Relaxed crystal structures

Rb2TiBr4F2 (I4/mmm), relaxed in r2SCAN+rVV10:
{"group": "I4/mmm", "cell": {"a": 7.386, "c": 9.309}, "sites": [["Rb", "4d", 0, 0.5, 0.25], ["Ti", "2a", 0, 0, 0], ["Br", "8h", 0.2438, 0.2438, 0], ["F", "4e", 0, 0, 0.1953]]}

Rb2GeF6 (Fm-3m), relaxed in r2SCAN+rVV10:
{"group": "Fm-3m", "cell": {"a": 8.389}, "sites": [["Rb", "8c", 0.25, 0.25, 0.25], ["Ge", "4a", 0, 0, 0], ["F", "24e", 0.2151, 0, 0]]}

RbScF4 (P4/mbm), relaxed in r2SCAN+rVV10:
{"group": "P4/mbm", "cell": {"a": 5.472, "c": 6.599}, "sites": [["Rb", "2c", 0, 0.5, 0.5], ["Sc", "2a", 0, 0, 0], ["F", "4e", 0, 0, 0.299], ["F", "4g", 0.3246, 0.8246, 0]]}

RbCaAlF6 (F-43m), relaxed in r2SCAN+rVV10:
{"group": "F-43m", "cell": {"a": 8.132}, "sites": [["Rb", "4c", 0.25, 0.25, 0.25], ["Ca", "4b", 0.5, 0.5, 0.5], ["Al", "4a", 0, 0, 0], ["F", "24f", 0.2235, 0, 0]]}

RbNaGeF6 (F-43m), relaxed in r2SCAN+rVV10:
{"group": "F-43m", "cell": {"a": 8.178}, "sites": [["Rb", "4c", 0.25, 0.25, 0.25], ["Na", "4b", 0.5, 0.5, 0.5], ["Ge", "4a", 0, 0, 0], ["F", "24f", 0.2207, 0, 0]]}

RbBF4 (I-4), relaxed in r2SCAN+rVV10:
{"group": "I-4", "cell": {"a": 6.403, "c": 4.099}, "sites": [["Rb", "2c", 0, 0.5, 0.25], ["B", "2a", 0, 0, 0], ["F", "8g", 0.1632, 0.0766, 0.195]]}

RbLiHfF6 (F-43m), relaxed in r2SCAN+rVV10:
{"group": "F-43m", "cell": {"a": 8.166}, "sites": [["Rb", "4c", 0.25, 0.25, 0.25], ["Li", "4b", 0.5, 0.5, 0.5], ["Hf", "4a", 0, 0, 0], ["F", "24f", 0.2454, 0, 0]]}

RbLuMgF6 (F-43m), relaxed in r2SCAN+rVV10:
{"group": "F-43m", "cell": {"a": 8.249}, "sites": [["Rb", "4c", 0.25, 0.25, 0.25], ["Mg", "4b", 0.5, 0.5, 0.5], ["Lu", "4a", 0, 0, 0], ["F", "24f", 0.2583, 0, 0]]}

RbBaAlF6 (F-43m), relaxed in r2SCAN+rVV10:
{"group": "F-43m", "cell": {"a": 8.094}, "sites": [["Rb", "4c", 0.25, 0.25, 0.25], ["Ba", "4d", 0.75, 0.75, 0.75], ["Al", "4a", 0, 0, 0], ["F", "24f", 0.2227, 0, 0]]}

RbBaAlF6 (P63mc), relaxed in r2SCAN+rVV10:
{"group": "P6_3mc", "cell": {"a": 5.708, "c": 9.161}, "sites": [["Rb", "2a", 0, 0, 0.61], ["Ba", "2b", "1/3", "2/3", 0.8765], ["Al", "2b", "1/3", "2/3", 0.2609], ["F", "6c", 0.1809, 0.8191, 0.3685], ["F", "6c", 0.4817, 0.5183, 0.1449]]}

RbBaAlF6 (P3m1), relaxed in r2SCAN+rVV10:
{"group": "P3m1", "cell": {"a": 5.61, "c": 4.564}, "sites": [["Rb", "1c", "2/3", "1/3", 0.29], ["Ba", "1b", "1/3", "2/3", 0.7132], ["Al", "1a", 0, 0, 0.0121], ["F", "3d", 0.1581, 0.8419, 0.2241], ["F", "3d", 0.8467, 0.1533, 0.7846]]}
